Relaxed structures: amorphous Si55Al27Y18 oxide

A learned potential made each cell by melting and quenching, and set its density. DFT then relaxed only the atoms.

A cell of the glass (Al7O50Si16Y5), relaxed in r2SCAN:
78
Lattice="10.2796 0 0 0 10.2796 0 0 0 10.2796" pbc="T T T"
Si 6.926 7.047 0.083
Si 1.908 5.527 0.36
O 5.871 5.823 0.37
O 1.673 7.174 0.401
Al 0.837 0.567 0.478
O 1.286 2.308 0.473
O 3.403 5.242 0.893
O 9.485 0.46 1.045
O 5.152 3.311 1.24
Si 5.437 1.687 1.291
Si 4.913 4.935 1.33
O 7.893 7.14 1.366
O 0.923 4.806 1.478
O 1.946 9.752 1.483
O 7.019 1.508 1.58
O 9.341 2.967 1.748
Si 0.668 3.21 1.694
Si 8.61 1.496 1.897
Al 1.392 8.021 1.959
O 4.328 0.942 2.271
O 3.951 8.524 2.367
O 10.048 8.076 2.562
Si 3.289 9.994 2.571
O 5.029 5.634 2.832
Si 8.665 7.267 2.777
O 1.439 2.698 3.032
O 2.066 6.808 3.141
Al 3.887 7.018 3.277
O 9.18 5.79 3.366
O 8.691 1.156 3.483
Al 0.633 5.933 3.936
O 7.536 7.679 3.885
O 2.5 10.141 3.937
O 6.941 3.18 3.975
Y 6.968 5.216 4.391
Si 7.981 2.103 4.593
Si 1.919 3.024 4.567
O 3.554 3.108 4.714
O 1.341 4.55 4.813
O 4.478 7.42 4.855
Al 1.567 0.097 5.381
O 9.049 3.043 5.38
O 0.374 6.842 5.411
Y 6.797 9.091 5.503
O 7.399 1 5.646
O 1.422 1.855 5.591
O 0.087 9.498 5.636
O 4.966 5.092 5.806
O 5.015 10.142 6.015
Si 4.259 3.581 6.132
Si 4.612 6.658 6.276
Si 10.108 8.082 6.32
O 8.081 5.137 6.536
O 5.499 2.749 6.646
O 8.497 7.973 6.601
O 2.507 9.625 6.699
O 6.084 7.194 6.782
Si 8.865 3.671 6.885
Y 1.479 5.547 7.049
Si 3.913 0.051 7.133
O 3.006 3.923 7.098
Al 6.725 1.65 7.192
O 3.366 6.817 7.26
Al 7.656 6.631 7.398
O 0.062 3.864 7.479
O 0.556 7.634 7.716
O 3.536 1.448 7.783
O 7.969 2.717 7.794
O 6.684 0.158 8.164
Y 1.77 2.488 8.344
O 4.329 9.365 8.494
Y 2.168 8.566 8.73
O 1.251 0.197 9.135
O 7.769 6.622 9.081
O 1.702 4.915 9.202
Si 5.707 9.842 9.295
O 6.216 8.521 10.105
O 5.23 0.823 10.212

A cell of the glass (Al8O53Si16Y6), relaxed in r2SCAN:
83
Lattice="10.4872 0 0 0 10.4872 0 0 0 10.4872" pbc="T T T"
Al 2.222 0.061 0.344
Y 10.479 3.689 0.317
O 8.173 3.765 0.261
O 5.771 8.348 0.289
O 3.439 4.218 0.509
Si 4.105 2.758 0.644
O 1.459 5.755 0.633
O 9.719 1.438 0.663
Al 7.172 2.349 0.651
O 3.331 9.3 0.738
Si 3.111 5.803 0.767
O 7.596 6.508 0.782
Si 6.86 7.85 1.374
O 7.943 9.059 1.593
O 9.812 5.286 1.785
O 1.543 0.615 1.859
Si 0.625 6.231 1.994
Si 0.056 1.21 2.063
O 4.104 2.106 2.079
O 3.521 6.309 2.201
O 0.444 7.803 2.17
O 7.197 2.47 2.373
O 0.164 2.769 2.515
O 6.189 7.467 2.774
O 9.813 0.119 3.052
Al 8.219 9.753 3.206
O 1.326 5.579 3.328
Al 4.13 1.495 3.709
Y 9.561 4.228 3.716
O 7.107 0.369 3.922
Si 6.998 1.965 3.902
Al 2.969 6.207 3.888
O 4.154 10.271 3.898
Al 6.2 6.276 4.001
Y 0.528 8.797 4.018
O 7.909 5.65 4.083
O 4.632 5.511 4.373
O 2.79 7.946 4.389
O 8.804 8.571 4.372
O 5.496 2.408 4.467
O 8.175 2.681 4.801
O 2.93 2.107 4.943
Si 3.519 9.284 4.97
Al 8.522 7.004 5.124
O 10.368 6.81 5.207
O 6.636 7.112 5.529
O 2.132 10.085 5.493
O 2.309 5.444 5.691
O 0.41 1.466 5.821
Y 4.14 3.99 5.812
Si 1.963 1.187 5.929
O 10.338 4.295 5.856
Si 0.725 5.66 6.075
O 4.498 9.014 6.223
Y 9.281 2.46 6.65
O 5.794 5.006 6.982
Si 6.603 6.436 7.029
O 8.317 6.371 7.075
O 2.551 1.437 7.432
O 0.464 6.193 7.604
Si 5.236 9.045 7.661
O 6.174 10.366 7.799
O 6.752 2.531 7.943
O 6.071 7.663 7.917
O 8.677 0.789 7.991
O 3.945 3.454 8.17
Si 9.538 6.646 8.268
Si 7.123 1.022 8.456
Al 5.7 3.831 8.599
Si 2.647 2.504 8.656
O 9.368 8.098 8.823
O 4.138 9.052 8.824
O 1.246 3.19 9.005
O 6.573 5.198 9.272
O 9.236 5.485 9.399
O 1.006 10.29 9.677
Y 9.476 10.037 9.809
O 7.236 0.928 10.08
O 3.178 1.749 10.106
O 3.719 6.801 10.139
Si 7.822 5.296 10.257
Si 4.223 8.36 10.303
O 5.57 2.937 10.424

A cell of the glass (Al9O53Si16Y5), relaxed in r2SCAN:
83
Lattice="10.4512 0 0 0 10.4512 0 0 0 10.4512" pbc="T T T"
O 10.092 5.344 0.07
O 8.234 8.365 0.063
O 0.836 7.728 0.156
O 2.728 1.275 0.385
O 7.44 5.428 0.465
O 0.308 10.373 0.581
Si 8.928 5.334 1.152
Si 6.08 5.984 1.159
Si 1.476 0.785 1.294
Y 6.151 0.706 1.546
Al 0.646 8.703 1.543
Al 8.085 8.2 1.813
O 8.972 3.924 1.989
O 6.454 7.321 2.039
O 9.047 6.636 2.146
O 2.057 9.897 2.188
O 1.012 1.868 2.333
O 5.669 4.883 2.292
O 7.181 9.6 2.621
O 9.589 8.952 2.707
O 1.138 7.454 2.838
O 4.661 10.137 2.835
O 7.293 1.923 2.854
Si 8.371 3.086 3.232
O 3.97 6.424 3.295
Si 3.167 10.059 3.425
Si 4.879 5.126 3.729
Al 10.044 7.459 3.707
Al 2.452 7.034 3.881
Y 5.584 8.224 3.895
O 9.471 2.154 3.987
O 4.208 3.722 4.034
Al 0.773 1.779 4.058
Y 8.443 0.106 4.197
O 2.796 1.006 4.151
O 3.19 8.658 4.24
O 7.787 4.14 4.322
O 8.891 6.6 4.705
O 1.623 3.136 4.842
Al 3.333 2.538 4.892
O 1.727 5.841 4.904
O 0.368 0.328 5.013
O 5.604 5.823 5.053
Si 8.592 5.138 5.315
O 0.079 8.283 5.321
O 7.216 8.95 5.313
O 10.013 4.461 5.644
Si 1.171 4.537 5.653
Si 0.657 9.595 6.106
O 7.125 0.98 6.228
O 3.985 2.21 6.417
O 7.814 5.582 6.66
O 2.158 9.385 6.675
O 4.833 9.492 6.667
Al 6.532 9.822 6.683
O 6.316 3.507 6.781
Al 6.009 5.387 6.822
Y 8.972 7.61 6.998
O 1.753 4.339 7.092
O 10.051 9.744 7.324
Si 7.103 2.169 7.39
Si 4.743 2.954 7.615
Si 3.502 9.372 7.594
O 4.457 4.632 7.69
O 5.933 6.801 7.949
O 8.5 2.211 8.114
O 7.536 9.277 8.074
O 10.332 6.794 8.314
O 5.787 1.908 8.395
Al 2.774 4.571 8.416
O 3.643 7.997 8.496
O 3.402 0.197 8.585
O 1.083 1.583 8.795
O 3.418 2.864 8.855
Y 9.664 0.654 9.009
Si 5.035 7.398 9.144
Si 2.604 1.455 9.198
O 2.039 5.617 9.525
Si 0.626 6.409 9.702
Si 7.209 9.271 9.682
O 5.678 8.766 9.841
O 7.395 0.324 10.262
O 4.998 6.348 10.429

A cell of the glass (Al7O50Si16Y5), relaxed in r2SCAN:
78
Lattice="10.2796 0 0 0 10.2796 0 0 0 10.2796" pbc="T T T"
O 1.194 2.37 0.075
O 4.029 3.529 0.516
O 4.599 0.904 0.64
Si 5.107 2.389 0.949
O 5.739 5.61 1.031
Si 1.43 5.85 1.024
O 8.462 9.293 1.023
O 8.129 3.684 1.232
O 2.802 6.607 1.389
Al 3.463 8.265 1.371
Si 1.298 2.749 1.639
O 1.79 4.358 1.625
O 0.144 6.518 1.68
O 2.389 9.474 1.985
Y 4.254 4.911 2.309
O 2.438 1.874 2.432
O 5.525 2.863 2.395
O 10.21 2.715 2.479
O 4.672 8.002 2.626
Si 8.263 9.13 2.611
Si 8.799 3.544 2.654
O 6.741 9.687 3.014
Si 2.596 0.349 3.057
O 8.449 7.564 3.066
Si 9.667 6.485 3.161
O 9.045 5.005 3.305
O 4.223 0.159 3.647
Si 5.316 9.12 3.556
O 9.313 9.94 3.562
O 7.929 2.723 3.774
O 1.507 0.277 4.254
Y 5.465 2.074 4.4
O 4.421 4.121 4.392
O 0.4 6.755 4.365
Si 10.249 0.131 4.793
O 1.83 4.408 4.999
O 5.622 8.63 5.069
O 9.659 1.525 5.398
Si 8.303 2.452 5.398
Si 3.226 3.794 5.453
O 3.379 2.148 5.577
Al 1.352 5.995 5.629
O 6.955 1.679 5.841
O 8.458 3.873 6.112
O 0.045 9.38 6.073
O 5.853 6.197 6.319
O 2.79 6.708 6.285
Si 6.092 7.824 6.381
O 3.678 4.328 6.937
O 7.564 7.995 6.989
Al 2.826 1.429 7.11
O 0.264 5.825 7.1
Al 4.181 6.077 7.089
Y 8.105 5.621 7.184
O 2.307 10.09 7.23
O 4.87 8.117 7.5
Si 0.849 9.525 7.491
O 1.538 2.44 7.793
O 4.105 1.785 8.266
O 0.946 8.115 8.32
O 10.181 0.153 8.521
Si 0.386 6.614 8.508
Al 0.224 1.918 8.877
O 9.018 2.756 8.938
O 4.495 5.705 8.872
Y 2.932 3.733 8.962
O 9.141 6.773 9.003
O 6.162 9.833 8.954
O 7.035 4.85 9.06
Si 5.245 8.469 9.05
Y 8.363 8.849 9.228
Al 5.269 1.02 9.279
O 6.402 7.384 9.508
O 1.289 5.743 9.639
Si 5.885 5.806 9.753
Al 7.752 3.389 9.871
O 6.286 2.36 9.996
O 4.017 8.534 10.025

A cell of the glass (Al8O53Si16Y6), relaxed in r2SCAN:
83
Lattice="10.4872 0 0 0 10.4872 0 0 0 10.4872" pbc="T T T"
Si 9.518 5.547 0.189
Y 2.076 2.02 0.377
Y 9.257 9.095 0.406
O 6.606 1.908 0.478
Si 5.348 0.997 0.728
O 0.567 5.473 0.721
O 8.769 6.923 0.672
O 3.114 5.637 0.833
Si 5.341 8.381 0.836
Al 2.203 8.983 0.834
O 5.843 9.935 0.938
O 8.636 4.445 0.977
O 3.775 8.397 1.348
O 2.16 0.076 1.512
Y 8.432 2.258 1.463
O 0.672 8.273 1.483
O 4.285 1.417 1.883
O 0.204 2.297 1.888
O 6.005 7.448 2.015
O 8.699 10.329 2.049
O 2.315 3.493 2.455
Al 2.73 5.198 2.457
Y 7.614 5.872 2.463
Al 3.2 0.462 2.912
O 7.204 3.789 3.043
Si 0.602 7.688 3.05
Si 1.091 2.684 3.161
O 1.848 6.624 3.158
O 7.188 1.292 3.416
Y 4.161 7.59 3.391
O 4.181 5.389 3.468
O 9.571 7.158 3.491
Si 8.294 0.064 3.612
O 1.806 1.304 3.803
O 0.956 8.927 4.007
O 3.742 9.736 4.046
Si 6.639 2.705 4.124
O 7.669 9.233 4.259
O 9.603 0.594 4.409
O 5.03 2.852 4.414
O 0.446 3.548 4.362
Al 0.726 0.031 4.63
O 7.246 6.566 4.817
Al 8.521 7.84 4.842
Al 4.233 4.347 4.886
O 4.793 7.477 5.448
O 7.359 2.759 5.54
O 2.609 4.517 5.527
Si 1.145 3.923 5.81
Si 6.046 6.561 5.969
O 5.511 4.966 6.098
O 1.577 0.001 6.185
Y 3.714 9.329 6.246
O 9.228 8.27 6.354
O 1.427 2.539 6.58
O 0.003 4.672 6.693
Al 6.59 3.552 6.851
Si 1.907 1.191 7.218
O 2.349 8.069 7.153
O 6.511 7.286 7.296
O 3.513 0.979 7.377
O 7.847 4.512 7.504
O 9.569 0.16 7.582
Si 9.338 9.024 7.738
O 5.725 2.343 7.8
Si 9.381 4.316 7.861
O 5.488 10.022 7.861
Si 4.926 1.051 8.252
O 9.594 2.758 8.351
Al 6.4 8.543 8.462
Si 1.664 7.928 8.574
O 1.205 1.147 8.707
Si 9.993 1.25 8.712
O 0.04 8.382 8.673
O 8.085 8.956 8.811
O 9.642 5.335 9.087
O 1.831 6.407 9.088
O 2.279 8.983 9.624
O 4.395 1.093 9.816
O 2.024 3.793 9.755
O 5.612 7.896 9.846
O 9.582 0.827 10.196
Si 1.934 5.312 10.268

A cell of the glass (Al8O50Si16Y4), relaxed in r2SCAN:
78
Lattice="10.2421 0 0 0 10.2421 0 0 0 10.2421" pbc="T T T"
O 7.985 0.067 0.189
Al 8.509 1.709 0.187
O 2.338 5.696 0.281
O 7.18 2.829 0.405
Si 7.14 4.644 0.476
Y 4.952 2.403 0.587
O 5.975 8.668 0.613
O 7.129 6.342 0.756
O 2.074 8.513 0.791
O 1.288 3.215 0.955
Si 2.22 4.515 1.331
Si 6.478 7.5 1.64
O 9.574 1.588 1.661
O 3.683 3.932 1.731
O 1.941 0.738 1.862
Si 0.887 1.961 1.892
O 6.489 4.423 2.053
Si 2.155 9.361 2.14
O 5.342 1.429 2.403
O 5.056 6.985 2.419
O 1.592 4.961 2.835
O 7.389 8.071 2.846
O 3.563 9.129 2.988
O 0.979 9.003 3.198
O 9.199 4.427 3.423
O 0.761 2.531 3.488
Al 7.477 4.388 3.493
Y 4.431 4.809 3.624
Si 4.342 7.861 3.621
Si 0.493 4.189 3.763
Si 5.919 1.629 3.861
O 7.231 2.68 3.95
Y 8.951 1.388 4.197
O 6.819 0.326 4.346
O 3.387 6.776 4.342
Al 7.333 8.856 4.41
O 6.476 5.385 4.537
Si 0.326 8.583 4.612
O 9.138 9.432 4.59
O 4.791 2.38 4.774
O 5.526 8.088 4.771
O 0.31 7.022 4.917
O 0.802 4.382 5.339
O 3.432 4.481 5.585
Al 6.28 6.648 5.727
O 1.295 9.165 5.85
Y 2.01 6.212 5.983
O 7.591 7.858 6.033
Al 3.821 2.89 6.201
O 9.411 2.413 6.267
Al 0.513 3.477 6.846
O 3.92 1.054 7.024
O 7.116 1.302 7.055
O 2.061 2.597 7.103
O 5.712 5.812 7.137
Si 8.258 2.358 7.484
O 5.084 3.168 7.54
O 7.549 3.845 7.51
Si 1.017 9.026 7.466
Si 8.25 8.018 7.574
O 9.638 8.87 7.593
Al 5.524 1.346 7.74
Si 6.086 4.456 7.918
O 0.241 4.784 7.973
O 8.466 6.483 7.997
Si 2.649 1.357 8.095
O 1.811 7.71 8.072
O 1.574 0.143 8.155
O 7.114 8.764 8.439
O 9.116 2.043 8.798
Si 9.484 5.646 8.991
O 5.665 0.578 9.306
O 3.245 1.874 9.458
O 5.905 4.597 9.536
O 10.233 6.769 9.837
Si 6.718 9.625 9.779
Al 1.638 7.212 9.942
O 8.648 4.684 9.996
